Relaxed structures: La4YSn3

Films of La4YSn3 with (101) faces were cut to different thicknesses. Each has the bulk's composition, and bare surfaces. Indices refer to the conventional cell of the ordered crystal (I4/mcm). The in-plane lattice was held at the bulk's, and all atoms relaxed.

La4YSn3 (I4/mcm), relaxed in PBEsol:
{"group": "I4/mcm", "cell": {"a": 12.448, "c": 6.204}, "sites": [["La", "16k", 0.0896, 0.2226, 0], ["Sn", "4a", 0, 0, 0.25], ["Sn", "8h", 0.1545, 0.3455, 0.5], ["Y", "4b", 0, 0.5, 0.25]]}

The (101) surface of La4YSn3 (I4/mcm), 5.6 Å film, relaxed in r2SCAN:
16
Lattice="9.4622 -0.0166 0 -1.0619 9.4025 0 0 0 17.5572" pbc="T T F"
La 7.292 6.741 6.697
Sn 4.309 2.043 7.128
La 1.515 8.579 7.184
Sn 8.988 0.304 7.318
La 7.38 3.164 7.31
Y 3.737 5.018 7.369
Sn 0.448 5.469 8.025
La 4.79 8.859 8.469
La 1.517 2.401 9.088
Sn 5.858 5.791 9.532
Sn 7.843 1.537 10.239
Y 2.57 6.242 10.188
La 8.389 8.08 10.248
La 4.792 2.681 10.373
Sn 1.997 9.217 10.429
La 8.477 4.502 10.86

The (101) surface of La4YSn3 (I4/mcm), 5.6 Å film, relaxed in PBEsol:
16
Lattice="9.3328 0 0 -1.031 9.2756 0 0 0 17.5572" pbc="T T F"
La 7.171 6.688 6.789
Sn 4.238 2.034 7.115
La 7.258 3.233 7.315
Y 3.677 4.986 7.348
La 1.509 8.501 7.289
Sn 8.828 0.392 7.453
Sn 0.465 5.434 8.046
La 4.722 8.712 8.428
La 1.518 2.409 9.129
Sn 5.774 5.688 9.511
Sn 7.775 1.454 10.104
Y 2.563 6.135 10.21
La 8.314 7.889 10.243
La 4.73 2.62 10.268
Sn 2.002 9.087 10.442
La 8.402 4.433 10.769

The (101) surface of La4YSn3 (I4/mcm), 8.3 Å film, relaxed in r2SCAN:
24
Lattice="9.4622 -0.0166 0 -1.0619 9.4025 0 0 0 20.3334" pbc="T T F"
La 7.313 6.663 6.775
Sn 4.325 2.066 7.018
Y 3.712 5.053 7.196
Sn 9.018 0.324 7.318
La 7.455 3.192 7.381
La 1.629 8.64 7.373
Sn 0.519 5.386 7.992
La 4.824 8.834 8.107
La 1.539 2.35 9.139
Sn 5.744 5.861 9.584
La 8.461 7.846 10.131
Sn 7.879 1.375 10.167
La 4.784 2.685 10.203
Y 2.632 6.102 10.167
Sn 2.049 9.168 10.749
La 8.487 4.584 11.194
La 5.106 8.581 12.227
Sn 2.154 3.922 12.341
La 0.27 1.171 12.952
Sn 6.709 2.39 13.015
La 5.266 5.385 12.961
Y 1.471 7.058 13.137
Sn 7.897 7.321 13.315
La 3.735 1.413 13.558

The (101) surface of La4YSn3 (I4/mcm), 8.3 Å film, relaxed in PBEsol:
24
Lattice="9.3328 0 0 -1.031 9.2756 0 0 0 20.3334" pbc="T T F"
La 7.193 6.586 6.851
Sn 4.245 2.069 7.065
Y 3.657 5.024 7.246
Sn 8.857 0.365 7.366
La 7.325 3.225 7.448
La 1.609 8.551 7.472
Sn 0.513 5.327 8.027
La 4.732 8.744 8.169
La 1.508 2.338 9.149
Sn 5.681 5.788 9.59
La 8.359 7.741 10.108
Sn 7.77 1.366 10.167
La 4.708 2.656 10.225
Y 2.605 6.023 10.167
Sn 2.032 9.054 10.743
La 8.397 4.526 11.184
La 5.074 8.438 12.165
Sn 2.144 3.866 12.306
La 0.334 1.129 12.885
La 5.228 5.313 12.862
Sn 6.655 2.336 12.967
Y 1.496 6.958 13.087
Sn 7.827 7.216 13.269
La 3.689 1.369 13.482

The (101) surface of La4YSn3 (I4/mcm), 11.1 Å film, relaxed in r2SCAN:
32
Lattice="9.4622 -0.0166 0 -1.0619 9.4025 0 0 0 23.1097" pbc="T T F"
La 7.329 6.618 6.687
Sn 4.33 1.994 7.023
Y 3.741 4.976 7.159
Sn 9.038 0.237 7.264
La 7.44 3.079 7.305
La 1.594 8.559 7.259
Sn 0.519 5.336 7.91
La 4.826 8.788 8.195
La 1.559 2.299 9.034
Sn 5.764 5.781 9.502
Sn 7.905 1.336 10.15
Y 2.638 6.07 10.077
La 8.441 7.761 10.141
La 4.768 2.641 10.291
Sn 2.09 9.14 10.679
La 8.508 4.521 10.934
La 5.166 8.596 12.175
Sn 2.123 3.994 12.431
La 0.506 1.091 12.818
Sn 6.832 2.379 12.96
La 5.233 5.356 12.968
Y 1.574 7.064 13.033
Sn 7.911 7.337 13.608
La 3.715 1.433 14.076
La 8.849 4.329 14.914
Sn 3.694 7.798 15.2
La 7.297 0.636 15.804
Sn 5.698 3.478 15.846
La 2.618 4.575 15.85
Y 0.471 8.158 15.951
Sn 0.945 1.737 16.087
La 6.346 6.499 16.423

The (101) surface of La4YSn3 (I4/mcm), 11.1 Å film, relaxed in PBEsol:
32
Lattice="9.3328 0 0 -1.031 9.2756 0 0 0 23.1097" pbc="T T F"
La 7.201 6.611 6.802
Sn 4.243 2.058 7.114
Y 3.664 5.011 7.226
Sn 8.854 0.344 7.388
La 7.295 3.186 7.409
La 1.577 8.53 7.475
Sn 0.501 5.329 7.982
La 4.712 8.73 8.281
La 1.523 2.341 9.105
Sn 5.687 5.738 9.53
Sn 7.784 1.355 10.149
Y 2.606 6.014 10.123
La 8.337 7.695 10.176
La 4.691 2.653 10.348
Sn 2.085 9.067 10.722
La 8.392 4.503 10.972
La 5.118 8.464 12.137
Sn 2.092 3.899 12.388
La 0.518 1.038 12.762
La 5.173 5.272 12.934
Sn 6.757 2.336 12.961
Y 1.571 6.953 12.987
Sn 7.823 7.229 13.579
La 3.686 1.351 14.004
La 8.798 4.237 14.828
Sn 3.676 7.638 15.128
La 2.6 4.437 15.635
La 7.247 0.505 15.7
Sn 5.688 3.347 15.722
Y 0.514 7.956 15.883
Sn 0.965 1.633 15.996
La 6.309 6.356 16.308

The (101) surface of La4YSn3 (I4/mcm), 13.9 Å film, relaxed in r2SCAN:
40
Lattice="9.4622 -0.0166 0 -1.0619 9.4025 0 0 0 25.8859" pbc="T T F"
La 7.363 6.626 6.678
Sn 4.383 2.009 6.983
Y 3.777 4.985 7.13
Sn 9.094 0.268 7.238
La 1.647 8.578 7.244
La 7.492 3.119 7.277
Sn 0.553 5.344 7.886
La 4.894 8.788 8.096
La 1.608 2.321 9.048
Sn 5.791 5.802 9.5
Y 2.674 6.066 10.036
Sn 7.949 1.337 10.093
La 8.497 7.786 10.088
La 4.829 2.637 10.222
Sn 2.132 9.143 10.635
La 8.506 4.544 10.969
La 5.201 8.521 12.074
Sn 2.136 3.965 12.346
La 0.535 1.079 12.823
Sn 6.849 2.331 12.943
Y 1.586 7.039 12.943
La 5.241 5.319 13.063
Sn 7.932 7.23 13.54
La 3.721 1.393 13.812
La 8.866 4.222 14.917
Sn 3.617 7.814 15.251
La 7.377 0.357 15.664
Sn 5.739 3.314 15.793
La 2.627 4.587 15.798
Y 0.499 8.013 15.849
Sn 0.954 1.68 16.386
La 6.357 6.523 16.838
La 4.021 1.117 17.79
Sn 0.015 5.825 18
La 7.561 3.056 18.609
Sn 4.55 4.334 18.648
La 3.108 7.27 18.641
Y -0.697 8.99 18.756
Sn 5.74 9.247 18.903
La 1.599 3.333 19.208

The (101) surface of La4YSn3 (I4/mcm), 13.9 Å film, relaxed in PBEsol:
40
Lattice="9.3328 0 0 -1.031 9.2756 0 0 0 25.8859" pbc="T T F"
La 7.179 6.626 6.858
Sn 4.252 2.073 7.112
Y 3.659 5.02 7.245
Sn 8.87 0.381 7.391
La 7.298 3.224 7.428
La 1.586 8.55 7.456
Sn 0.494 5.34 7.992
La 4.733 8.74 8.242
La 1.533 2.363 9.158
Sn 5.671 5.765 9.588
Sn 7.793 1.375 10.145
Y 2.598 6.024 10.117
La 8.362 7.732 10.16
La 4.7 2.656 10.318
Sn 2.092 9.077 10.7
La 8.36 4.548 11.042
La 5.126 8.395 12.068
Sn 2.087 3.898 12.357
La 0.524 1.034 12.805
Sn 6.751 2.302 12.943
Y 1.575 6.947 12.943
La 5.147 5.249 13.081
Sn 7.821 7.119 13.529
La 3.653 1.361 13.818
La 8.805 4.15 14.844
Sn 3.635 7.696 15.185
La 7.329 0.302 15.568
Sn 5.715 3.235 15.741
La 2.637 4.503 15.726
Y 0.545 7.861 15.769
Sn 0.979 1.611 16.297
La 6.357 6.398 16.727
La 4.04 1.008 17.644
Sn 0.098 5.694 17.893
La 3.167 7.134 18.43
La 7.606 2.948 18.458
Sn 4.607 4.196 18.495
Y -0.57 8.805 18.641
Sn 5.768 9.069 18.774
La 1.668 3.205 19.028
